Relaxed structures from a DFT study of Zn on Cu's site at the 1/2⟨110⟩ edge dislocation in Cu (Fm-3m)

They can include metastable forms and reference structures, such as a clean host or a free molecule. Learned potentials proposed many of the starting structures, and made any amorphous part.

The defect in the dipole's cell (Cu743Zn), relaxed in PBEsol with the first 506 atoms held:
744
Lattice="39.2928 0 0 0.0652 24.6673 2.1821 0 0 8.7284" pbc="T T T"
Cu 5.089 1.185 0.643
Cu 7.713 1.241 0.63
Cu 12.999 1.242 0.629
Cu 15.63 1.194 0.639
Cu 10.354 1.254 0.627
Cu 18.799 7.198 0.646
Cu 23.487 0.863 0.704
Cu 20.872 0.974 0.684
Cu 2.47 1.083 0.664
Cu 18.251 1.096 0.66
Cu 4.413 7.314 0.707
Cu 16.393 7.328 0.745
Cu 6.801 7.376 0.841
Cu 14.007 7.36 0.882
Cu 9.194 7.347 0.952
Cu 11.606 7.337 0.968
Cu 11.69 3.262 1.247
Cu 1.09 3.043 1.344
Cu 19.637 3.057 1.338
Cu 3.714 3.163 1.313
Cu 6.355 3.248 1.277
Cu 14.358 3.248 1.267
Cu 17.007 3.177 1.303
Cu 9.016 3.266 1.251
Cu 25.071 9.005 1.345
Cu 27.552 8.967 1.328
Cu 30.038 8.955 1.322
Cu 32.524 8.962 1.328
Cu 35.009 8.998 1.342
Cu 22.25 2.94 1.364
Cu 24.846 2.852 1.379
Cu 22.6 9.085 1.366
Cu 37.483 9.075 1.36
Cu 0.648 9.191 1.385
Cu 20.147 9.207 1.397
Cu 3.089 9.328 1.43
Cu 17.708 9.346 1.448
Cu 22.742 15.31 1.433
Cu 5.526 9.432 1.498
Cu 15.269 9.433 1.52
Cu 20.303 15.45 1.482
Cu 2.964 15.559 1.514
Cu 5.437 15.64 1.531
Cu 15.375 15.643 1.532
Cu 17.848 15.568 1.511
Cu 7.921 15.679 1.546
Cu 12.893 15.679 1.548
Cu 10.399 9.442 1.607
Cu 12.832 9.444 1.587
Cu 7.966 9.455 1.571
Cu 10.407 15.689 1.554
Cu 10.356 5.27 1.825
Cu 13.034 5.269 1.841
Cu 4.961 5.233 1.935
Cu 15.742 5.24 1.909
Cu 7.671 5.276 1.856
Cu 21.044 5.02 2.031
Cu 38.989 5.01 2.039
Cu 2.3 5.124 2.001
Cu 18.425 5.138 1.986
Cu 28.745 4.833 2.072
Cu 31.298 4.831 2.073
Cu 23.625 4.925 2.056
Cu 26.189 4.862 2.068
Cu 33.853 4.858 2.071
Cu 36.414 4.918 2.061
Cu 23.883 11.112 2.106
Cu 26.346 11.054 2.075
Cu 21.429 11.22 2.137
Cu 1.818 11.341 2.164
Cu 18.982 11.357 2.171
Cu 4.266 11.46 2.203
Cu 6.72 11.522 2.248
Cu 16.533 11.468 2.212
Cu 21.652 17.459 2.234
Cu 22.181 23.559 2.213
Cu 19.561 23.681 2.189
Cu 3.9 23.779 2.171
Cu 16.947 23.789 2.17
Cu 6.506 23.856 2.16
Cu 9.114 23.892 2.158
Cu 11.727 23.894 2.159
Cu 14.338 23.862 2.16
Cu 9.175 11.532 2.286
Cu 11.625 11.528 2.291
Cu 14.078 11.518 2.26
Cu 19.193 17.585 2.266
Cu 4.123 17.67 2.273
Cu 6.636 17.729 2.274
Cu 14.188 17.732 2.275
Cu 16.699 17.677 2.273
Cu 9.154 17.755 2.276
Cu 11.671 17.755 2.277
Cu 3.779 1.138 2.835
Cu 6.399 1.22 2.817
Cu 14.316 1.224 2.814
Cu 16.941 1.15 2.831
Cu 9.031 1.251 2.81
Cu 11.678 1.251 2.809
Cu 24.998 6.94 2.784
Cu 27.512 6.899 2.781
Cu 30.03 6.886 2.78
Cu 32.547 6.896 2.782
Cu 35.064 6.934 2.784
Cu 22.495 7.017 2.787
Cu 37.572 7.008 2.784
Cu 0.765 7.115 2.794
Cu 20.02 7.13 2.805
Cu 3.209 7.248 2.841
Cu 22.18 0.915 2.877
Cu 19.562 1.036 2.854
Cu 17.591 7.269 2.869
Cu 22.69 13.235 2.871
Cu 20.244 13.369 2.907
Cu 3.01 13.484 2.937
Cu 17.794 13.494 2.938
Cu 5.608 7.36 2.953
Cu 15.2 7.36 2.996
Cu 5.47 13.57 2.965
Cu 7.936 13.607 2.993
Cu 10.403 13.612 3.007
Cu 12.869 13.604 2.997
Cu 15.334 13.572 2.97
Cu 20.692 19.578 3.042
Cu 18.099 19.684 3.009
Cu 5.306 19.753 2.991
Cu 7.864 19.8 2.985
Cu 10.417 19.815 2.985
Cu 12.971 19.803 2.987
Cu 15.529 19.76 2.993
Cu 12.81 7.347 3.118
Cu 7.995 7.365 3.088
Cu 10.399 7.336 3.155
Cu 7.683 3.263 3.444
Cu 10.353 3.264 3.428
Cu 13.026 3.259 3.437
Cu 20.946 2.996 3.534
Cu 39.077 2.984 3.539
Cu 2.4 3.104 3.512
Cu 18.324 3.12 3.504
Cu 5.032 3.214 3.477
Cu 15.685 3.222 3.467
Cu 23.833 9.04 3.537
Cu 26.311 8.982 3.518
Cu 28.795 8.958 3.506
Cu 31.281 8.956 3.506
Cu 33.767 8.975 3.517
Cu 36.248 9.031 3.533
Cu 26.14 2.821 3.565
Cu 23.549 2.892 3.555
Cu 21.371 9.142 3.562
Cu 38.715 9.129 3.553
Cu 1.87 9.259 3.587
Cu 18.926 9.278 3.602
Cu 4.307 9.389 3.643
Cu 21.523 15.38 3.643
Cu 14.05 9.445 3.74
Cu 16.489 9.4 3.664
Cu 6.747 9.452 3.719
Cu 19.077 15.513 3.68
Cu 4.199 15.605 3.705
Cu 16.613 15.611 3.704
Cu 6.678 15.664 3.721
Cu 9.164 15.687 3.733
Cu 11.65 15.686 3.735
Cu 14.135 15.665 3.723
Cu 22.108 21.536 3.732
Cu 19.487 21.659 3.703
Cu 3.956 21.751 3.683
Cu 6.545 21.821 3.673
Cu 14.296 21.827 3.674
Cu 16.885 21.76 3.683
Cu 9.128 21.856 3.671
Cu 11.711 21.858 3.672
Cu 9.183 9.448 3.778
Cu 11.615 9.441 3.786
Cu 9.018 5.274 4.016
Cu 11.693 5.269 4.009
Cu 17.093 5.196 4.133
Cu 6.315 5.265 4.074
Cu 14.385 5.262 4.051
Cu 24.909 4.889 4.246
Cu 35.132 4.884 4.25
Cu 22.338 4.968 4.228
Cu 37.699 4.961 4.234
Cu 0.993 5.065 4.204
Cu 19.741 5.077 4.194
Cu 3.622 5.183 4.154
Cu 27.468 4.844 4.253
Cu 30.021 4.828 4.255
Cu 32.575 4.841 4.255
Cu 25.114 11.077 4.273
Cu 22.654 11.16 4.304
Cu 0.595 11.273 4.329
Cu 20.205 11.288 4.336
Cu 5.203 23.822 4.347
Cu 15.642 23.831 4.346
Cu 7.809 23.879 4.34
Cu 10.42 23.897 4.341
Cu 13.033 23.882 4.341
Cu 3.041 11.406 4.365
Cu 17.758 11.419 4.373
Cu 5.492 11.499 4.407
Cu 15.305 11.501 4.418
Cu 22.862 17.388 4.38
Cu 20.428 17.526 4.438
Cu 23.492 23.503 4.407
Cu 20.87 23.62 4.383
Cu 2.595 23.727 4.363
Cu 18.253 23.739 4.361
Cu 7.948 11.531 4.452
Cu 10.4 11.53 4.475
Cu 12.851 11.526 4.461
Cu 17.949 17.636 4.453
Cu 5.379 17.704 4.455
Cu 7.895 17.745 4.457
Cu 12.93 17.747 4.459
Cu 15.445 17.709 4.456
Cu 10.413 17.758 4.459
Cu 20.872 0.974 5.048
Cu 2.47 1.083 5.029
Cu 18.251 1.096 5.024
Cu 5.089 1.185 5.007
Cu 7.713 1.241 4.994
Cu 12.999 1.242 4.993
Cu 15.63 1.194 5.003
Cu 10.354 1.254 4.991
Cu 26.254 6.915 4.964
Cu 28.771 6.889 4.962
Cu 31.288 6.888 4.963
Cu 33.806 6.911 4.966
Cu 23.744 6.974 4.967
Cu 36.32 6.966 4.966
Cu 21.253 7.069 4.975
Cu 38.819 7.058 4.969
Cu 1.993 7.179 4.992
Cu 18.799 7.198 5.011
Cu 23.916 13.183 5.031
Cu 23.487 0.863 5.068
Cu 4.413 7.314 5.071
Cu 16.393 7.328 5.109
Cu 21.467 13.3 5.072
Cu 1.784 13.423 5.105
Cu 19.02 13.436 5.105
Cu 4.239 13.533 5.133
Cu 16.565 13.54 5.136
Cu 6.801 7.376 5.206
Cu 14.007 7.36 5.246
Cu 6.703 13.594 5.162
Cu 9.17 13.612 5.185
Cu 11.636 13.61 5.187
Cu 14.101 13.593 5.167
Cu 22.005 19.517 5.248
Cu 19.391 19.634 5.205
Cu 4.023 19.717 5.18
Cu 16.812 19.727 5.182
Cu 6.586 19.781 5.169
Cu 9.141 19.811 5.166
Cu 11.694 19.812 5.167
Cu 14.249 19.785 5.171
Cu 9.194 7.347 5.316
Cu 11.606 7.337 5.332
Cu 6.355 3.248 5.641
Cu 14.358 3.248 5.632
Cu 9.016 3.266 5.615
Cu 11.69 3.262 5.612
Cu 22.25 2.94 5.728
Cu 24.846 2.852 5.743
Cu 1.09 3.043 5.708
Cu 19.637 3.057 5.702
Cu 3.714 3.163 5.677
Cu 17.007 3.177 5.668
Cu 25.071 9.005 5.709
Cu 27.552 8.967 5.693
Cu 30.038 8.955 5.686
Cu 32.524 8.962 5.692
Cu 35.009 8.998 5.707
Cu 22.6 9.085 5.73
Cu 37.483 9.075 5.724
Cu 0.648 9.191 5.75
Cu 20.147 9.207 5.761
Cu 3.089 9.328 5.794
Cu 17.708 9.346 5.812
Cu 22.742 15.31 5.798
Cu 20.303 15.45 5.846
Cu 5.526 9.432 5.862
Cu 15.269 9.433 5.884
Cu 7.966 9.455 5.936
Cu 2.964 15.559 5.878
Cu 5.437 15.64 5.896
Cu 15.375 15.643 5.896
Cu 17.848 15.568 5.875
Cu 7.921 15.679 5.91
Cu 10.407 15.689 5.918
Cu 12.893 15.679 5.912
Cu 20.795 21.598 5.898
Cu 18.184 21.713 5.874
Cu 5.251 21.791 5.859
Cu 7.837 21.843 5.854
Cu 13.003 21.847 5.855
Cu 15.589 21.798 5.86
Cu 10.42 21.861 5.854
Cu 10.399 9.442 5.971
Cu 12.832 9.444 5.951
Cu 7.671 5.276 6.22
Cu 10.356 5.27 6.189
Cu 13.034 5.268 6.205
Cu 18.425 5.138 6.35
Cu 4.961 5.233 6.299
Cu 15.742 5.24 6.273
Cu 28.745 4.833 6.436
Cu 31.298 4.831 6.437
Cu 23.625 4.925 6.421
Cu 26.189 4.862 6.432
Cu 33.853 4.858 6.435
Cu 36.414 4.918 6.425
Cu 21.044 5.02 6.395
Cu 38.989 5.01 6.403
Cu 2.3 5.124 6.365
Cu 26.346 11.054 6.439
Cu 23.883 11.112 6.471
Cu 21.429 11.22 6.501
Cu 1.818 11.341 6.528
Cu 18.982 11.357 6.535
Cu 3.9 23.779 6.536
Cu 16.947 23.789 6.534
Cu 6.506 23.856 6.524
Cu 9.114 23.892 6.523
Cu 11.727 23.894 6.523
Cu 14.338 23.862 6.525
Cu 4.266 11.46 6.567
Cu 6.72 11.522 6.612
Cu 9.175 11.532 6.65
Cu 14.078 11.518 6.624
Cu 16.533 11.468 6.577
Cu 21.652 17.459 6.599
Cu 19.193 17.585 6.631
Cu 4.123 17.67 6.637
Cu 6.636 17.729 6.638
Cu 14.188 17.732 6.639
Cu 16.699 17.677 6.637
Cu 9.154 17.755 6.641
Cu 11.671 17.755 6.642
Cu 22.181 23.559 6.577
Cu 19.561 23.681 6.553
Cu 11.625 11.528 6.655
Cu 24.998 6.94 7.148
Cu 27.512 6.899 7.145
Cu 30.03 6.886 7.144
Cu 32.547 6.896 7.146
Cu 35.064 6.934 7.148
Cu 37.572 7.008 7.148
Cu 22.18 0.915 7.241
Cu 19.562 1.036 7.218
Cu 3.779 1.138 7.199
Cu 6.399 1.22 7.181
Cu 14.316 1.224 7.178
Cu 16.941 1.15 7.195
Cu 9.031 1.251 7.173
Cu 11.678 1.251 7.173
Cu 22.495 7.017 7.151
Cu 0.765 7.115 7.157
Cu 20.02 7.13 7.168
Cu 3.209 7.248 7.204
Cu 17.591 7.269 7.233
Cu 22.69 13.235 7.235
Cu 5.608 7.36 7.316
Cu 20.244 13.369 7.271
Cu 3.01 13.484 7.302
Cu 17.794 13.494 7.303
Cu 5.47 13.57 7.33
Cu 15.334 13.572 7.334
Cu 7.864 19.8 7.349
Cu 10.417 19.815 7.349
Cu 15.2 7.36 7.36
Cu 7.936 13.607 7.357
Cu 10.403 13.612 7.371
Cu 12.869 13.604 7.362
Cu 20.692 19.578 7.406
Cu 18.099 19.684 7.374
Cu 5.306 19.753 7.355
Cu 12.971 19.803 7.351
Cu 15.529 19.76 7.357
Cu 10.399 7.336 7.519
Cu 12.809 7.347 7.482
Cu 7.995 7.365 7.452
Cu 5.032 3.214 7.841
Cu 15.685 3.222 7.83
Cu 7.683 3.263 7.808
Cu 10.353 3.264 7.792
Cu 13.026 3.259 7.801
Cu 26.14 2.821 7.929
Cu 23.549 2.892 7.919
Cu 20.946 2.996 7.898
Cu 39.077 2.984 7.902
Cu 2.4 3.104 7.875
Cu 18.324 3.12 7.868
Cu 23.833 9.04 7.901
Cu 26.311 8.982 7.882
Cu 28.795 8.958 7.869
Cu 31.281 8.956 7.869
Cu 33.767 8.975 7.881
Cu 36.248 9.031 7.896
Cu 21.371 9.142 7.926
Cu 38.715 9.129 7.917
Cu 1.87 9.259 7.951
Cu 18.926 9.278 7.965
Cu 4.307 9.389 8.007
Cu 16.489 9.4 8.028
Cu 21.523 15.379 8.007
Cu 19.077 15.513 8.045
Cu 3.956 21.751 8.048
Cu 6.545 21.821 8.037
Cu 14.296 21.827 8.038
Cu 16.885 21.76 8.048
Cu 9.128 21.856 8.036
Cu 11.711 21.858 8.036
Cu 9.183 9.448 8.142
Cu 14.05 9.445 8.104
Cu 6.747 9.452 8.083
Cu 4.199 15.605 8.07
Cu 16.613 15.611 8.069
Cu 6.678 15.664 8.086
Cu 9.164 15.687 8.098
Cu 11.65 15.686 8.099
Cu 14.135 15.665 8.088
Cu 22.108 21.536 8.097
Cu 19.487 21.659 8.067
Cu 11.615 9.441 8.15
Cu 6.315 5.265 8.438
Cu 9.018 5.274 8.38
Cu 11.693 5.269 8.373
Cu 14.385 5.262 8.414
Cu 3.622 5.183 8.518
Cu 17.093 5.196 8.497
Cu 27.468 4.844 8.616
Cu 30.021 4.828 8.618
Cu 32.575 4.841 8.619
Cu 24.909 4.889 8.609
Cu 35.132 4.884 8.613
Cu 22.338 4.968 8.592
Cu 37.699 4.961 8.597
Cu 0.993 5.065 8.568
Cu 19.741 5.077 8.558
Cu 25.114 11.077 8.637
Cu 22.654 11.16 8.668
Cu 0.595 11.273 8.693
Cu 20.205 11.288 8.699
Cu 3.041 11.406 8.729
Cu 17.758 11.419 8.737
Cu 22.862 17.388 8.744
Cu 20.87 23.62 8.748
Cu 2.595 23.727 8.727
Cu 18.253 23.739 8.725
Cu 5.203 23.822 8.711
Cu 15.642 23.831 8.711
Cu 7.809 23.879 8.705
Cu 10.42 23.897 8.706
Cu 13.033 23.882 8.706
Cu 5.492 11.499 8.771
Cu 7.948 11.531 8.816
Cu 10.4 11.53 8.839
Cu 12.851 11.526 8.825
Cu 15.305 11.501 8.782
Cu 20.428 17.526 8.803
Cu 17.949 17.636 8.818
Cu 5.379 17.704 8.82
Cu 7.895 17.745 8.822
Cu 12.93 17.747 8.823
Cu 15.445 17.709 8.821
Cu 10.413 17.758 8.824
Cu 23.492 23.503 8.771
Cu 26.254 6.915 9.328
Cu 28.771 6.889 9.326
Cu 31.288 6.888 9.327
Cu 33.806 6.911 9.329
Cu 23.744 6.974 9.331
Cu 36.32 6.966 9.33
Cu 21.253 7.069 9.338
Cu 38.819 7.058 9.332
Cu 1.993 7.179 9.356
Cu 23.916 13.183 9.396
Cu 21.467 13.3 9.436
Cu 1.784 13.423 9.47
Cu 19.02 13.436 9.47
Cu 4.239 13.533 9.498
Cu 16.565 13.54 9.501
Cu 6.703 13.594 9.527
Cu 9.17 13.612 9.549
Cu 14.101 13.593 9.532
Cu 4.023 19.717 9.545
Cu 16.812 19.727 9.546
Cu 6.586 19.781 9.534
Cu 9.141 19.811 9.531
Cu 11.694 19.812 9.532
Cu 14.249 19.785 9.536
Cu 11.636 13.61 9.552
Cu 22.005 19.517 9.613
Cu 19.391 19.634 9.57
Cu 18.184 21.713 10.239
Cu 5.251 21.791 10.224
Cu 7.837 21.843 10.218
Cu 13.003 21.847 10.22
Cu 15.589 21.798 10.224
Cu 10.42 21.861 10.219
Cu 20.795 21.598 10.263
Cu 26.095 0.788 0.715
Cu 28.705 0.753 0.716
Cu 31.32 0.75 0.715
Cu 33.928 0.783 0.714
Cu 36.535 0.858 0.705
Cu 39.146 0.964 0.687
Cu 27.433 2.801 1.385
Cu 30.016 2.783 1.385
Cu 32.599 2.797 1.386
Cu 35.184 2.847 1.381
Cu 37.777 2.932 1.367
Cu 25.18 15.216 1.362
Cu 34.923 15.202 1.371
Cu 37.361 15.303 1.44
Cu 0.508 15.44 1.487
Cu 28.843 17.304 1.913
Cu 31.253 17.292 1.92
Cu 26.447 17.281 2.006
Cu 33.656 17.253 2.028
Cu 28.811 11.034 2.053
Cu 31.277 11.03 2.054
Cu 33.744 11.045 2.075
Cu 36.209 11.102 2.103
Cu 38.664 11.208 2.131
Cu 24.061 17.325 2.143
Cu 36.042 17.318 2.161
Cu 38.457 17.452 2.243
Cu 27.43 23.406 2.247
Cu 30.072 23.395 2.248
Cu 32.719 23.4 2.242
Cu 24.802 23.458 2.235
Cu 35.348 23.456 2.234
Cu 37.965 23.552 2.213
Cu 1.289 23.67 2.191
Cu 1.627 17.575 2.27
Cu 25.142 13.148 2.826
Cu 27.597 13.118 2.781
Cu 30.048 13.113 2.764
Cu 32.5 13.109 2.785
Cu 34.956 13.137 2.828
Cu 30.014 0.746 2.897
Cu 24.791 0.821 2.893
Cu 27.4 0.765 2.898
Cu 32.625 0.761 2.897
Cu 35.23 0.814 2.893
Cu 37.839 0.907 2.879
Cu 1.161 1.023 2.858
Cu 37.408 13.226 2.871
Cu 0.561 13.357 2.907
Cu 0.152 19.568 3.038
Cu 2.739 19.674 3.008
Cu 23.333 19.458 3.098
Cu 36.815 19.452 3.088
Cu 26.036 19.384 3.181
Cu 28.728 19.375 3.228
Cu 31.392 19.369 3.242
Cu 34.124 19.372 3.181
Cu 26.4 15.2 3.506
Cu 28.834 15.201 3.455
Cu 31.266 15.195 3.46
Cu 33.702 15.185 3.517
Cu 28.725 2.787 3.567
Cu 31.308 2.785 3.568
Cu 33.891 2.817 3.566
Cu 36.478 2.885 3.557
Cu 36.142 15.244 3.59
Cu 23.96 15.253 3.582
Cu 38.579 15.372 3.648
Cu 1.734 15.503 3.684
Cu 38.038 21.53 3.73
Cu 1.358 21.649 3.703
Cu 24.744 21.429 3.77
Cu 27.398 21.387 3.801
Cu 30.067 21.383 3.811
Cu 32.747 21.378 3.793
Cu 35.406 21.425 3.765
Cu 27.642 17.293 4.131
Cu 30.05 17.306 4.084
Cu 32.458 17.28 4.143
Cu 27.578 11.041 4.244
Cu 30.044 11.031 4.232
Cu 32.511 11.035 4.245
Cu 34.977 11.067 4.271
Cu 37.438 11.149 4.299
Cu 25.254 17.288 4.258
Cu 34.847 17.274 4.277
Cu 37.243 17.384 4.393
Cu 0.39 17.517 4.443
Cu 26.114 23.426 4.425
Cu 28.75 23.396 4.43
Cu 31.399 23.391 4.426
Cu 34.034 23.419 4.419
Cu 36.656 23.498 4.406
Cu 39.274 23.611 4.384
Cu 2.872 17.626 4.455
Cu 28.823 13.115 4.95
Cu 26.37 13.128 4.984
Cu 31.273 13.11 4.952
Cu 33.728 13.117 4.988
Cu 36.183 13.174 5.033
Cu 31.32 0.749 5.08
Cu 26.095 0.787 5.079
Cu 28.707 0.751 5.08
Cu 33.928 0.782 5.079
Cu 36.533 0.856 5.069
Cu 39.145 0.963 5.051
Cu 38.631 13.29 5.072
Cu 38.138 19.509 5.241
Cu 1.449 19.624 5.203
Cu 24.679 19.411 5.321
Cu 35.479 19.403 5.307
Cu 27.387 19.376 5.393
Cu 30.06 19.373 5.417
Cu 32.755 19.366 5.39
Cu 30.049 15.2 5.632
Cu 27.433 2.8 5.749
Cu 30.016 2.783 5.749
Cu 32.599 2.797 5.75
Cu 35.184 2.846 5.745
Cu 37.776 2.931 5.731
Cu 25.18 15.216 5.726
Cu 27.618 15.198 5.657
Cu 32.483 15.186 5.664
Cu 34.923 15.204 5.736
Cu 37.36 15.304 5.804
Cu 0.508 15.44 5.851
Cu 23.423 21.477 5.933
Cu 36.723 21.472 5.928
Cu 39.346 21.59 5.898
Cu 2.659 21.703 5.874
Cu 26.068 21.4 5.969
Cu 28.733 21.383 5.99
Cu 31.41 21.377 5.982
Cu 34.079 21.391 5.957
Cu 28.844 17.305 6.276
Cu 31.256 17.296 6.279
Cu 28.811 11.034 6.417
Cu 31.277 11.03 6.418
Cu 33.744 11.045 6.439
Cu 26.447 17.281 6.371
Cu 33.652 17.264 6.384
Cu 36.209 11.102 6.468
Cu 38.665 11.208 6.495
Cu 24.062 17.326 6.507
Cu 36.039 17.32 6.525
Cu 38.456 17.452 6.607
Cu 1.627 17.575 6.634
Cu 27.431 23.405 6.611
Cu 30.077 23.39 6.61
Cu 32.719 23.401 6.604
Cu 24.802 23.458 6.599
Cu 35.344 23.452 6.595
Cu 37.964 23.551 6.577
Cu 1.289 23.67 6.555
Cu 27.597 13.118 7.145
Cu 30.047 13.112 7.128
Cu 32.5 13.109 7.149
Cu 37.838 0.907 7.243
Cu 1.161 1.023 7.222
Cu 25.142 13.148 7.19
Cu 34.956 13.137 7.192
Cu 37.408 13.226 7.235
Cu 30.013 0.747 7.262
Cu 24.791 0.82 7.257
Cu 27.4 0.765 7.262
Cu 32.624 0.762 7.262
Cu 35.231 0.815 7.257
Cu 0.561 13.357 7.271
Cu 0.152 19.568 7.401
Cu 2.739 19.674 7.372
Cu 26.035 19.384 7.544
Cu 34.133 19.373 7.517
Cu 23.333 19.458 7.463
Cu 36.818 19.452 7.451
Cu 28.727 19.375 7.592
Cu 31.398 19.369 7.578
Cu 28.833 15.2 7.819
Cu 31.264 15.191 7.822
Cu 28.725 2.787 7.931
Cu 31.308 2.786 7.932
Cu 33.891 2.818 7.931
Cu 36.478 2.885 7.922
Cu 26.399 15.2 7.87
Cu 33.703 15.184 7.879
Cu 23.96 15.253 7.947
Cu 36.144 15.243 7.954
Cu 38.579 15.372 8.012
Cu 1.734 15.503 8.049
Cu 24.743 21.429 8.134
Cu 32.749 21.384 8.147
Cu 35.405 21.424 8.125
Cu 38.037 21.529 8.094
Cu 1.358 21.649 8.067
Cu 27.399 21.387 8.164
Cu 30.071 21.381 8.171
Cu 30.05 17.305 8.447
Cu 27.643 17.294 8.495
Cu 32.456 17.268 8.499
Cu 27.578 11.041 8.608
Cu 30.044 11.03 8.596
Cu 32.511 11.034 8.609
Cu 34.978 11.067 8.635
Cu 25.255 17.288 8.622
Cu 34.846 17.271 8.64
Cu 37.438 11.149 8.663
Cu 39.273 23.61 8.748
Cu 37.242 17.385 8.757
Cu 0.39 17.517 8.808
Cu 2.872 17.626 8.819
Cu 26.115 23.426 8.789
Cu 28.752 23.395 8.793
Cu 31.4 23.392 8.792
Cu 34.034 23.421 8.785
Cu 36.654 23.497 8.769
Cu 26.37 13.128 9.348
Cu 28.823 13.115 9.314
Cu 31.273 13.108 9.316
Cu 33.728 13.115 9.351
Cu 36.183 13.173 9.397
Cu 38.631 13.29 9.436
Cu 38.141 19.509 9.605
Cu 1.449 19.624 9.567
Cu 24.679 19.411 9.685
Cu 35.494 19.402 9.668
Cu 27.383 19.376 9.757
Cu 30.049 19.374 9.779
Zn 32.757 19.367 9.751
Cu 27.617 15.198 10.021
Cu 30.049 15.199 9.996
Cu 32.483 15.182 10.027
Cu 2.659 21.703 10.239
Cu 26.068 21.4 10.333
Cu 34.091 21.4 10.329
Cu 23.424 21.478 10.297
Cu 36.725 21.473 10.294
Cu 0.054 21.59 10.262
Cu 28.731 21.385 10.355
Cu 31.398 21.386 10.355
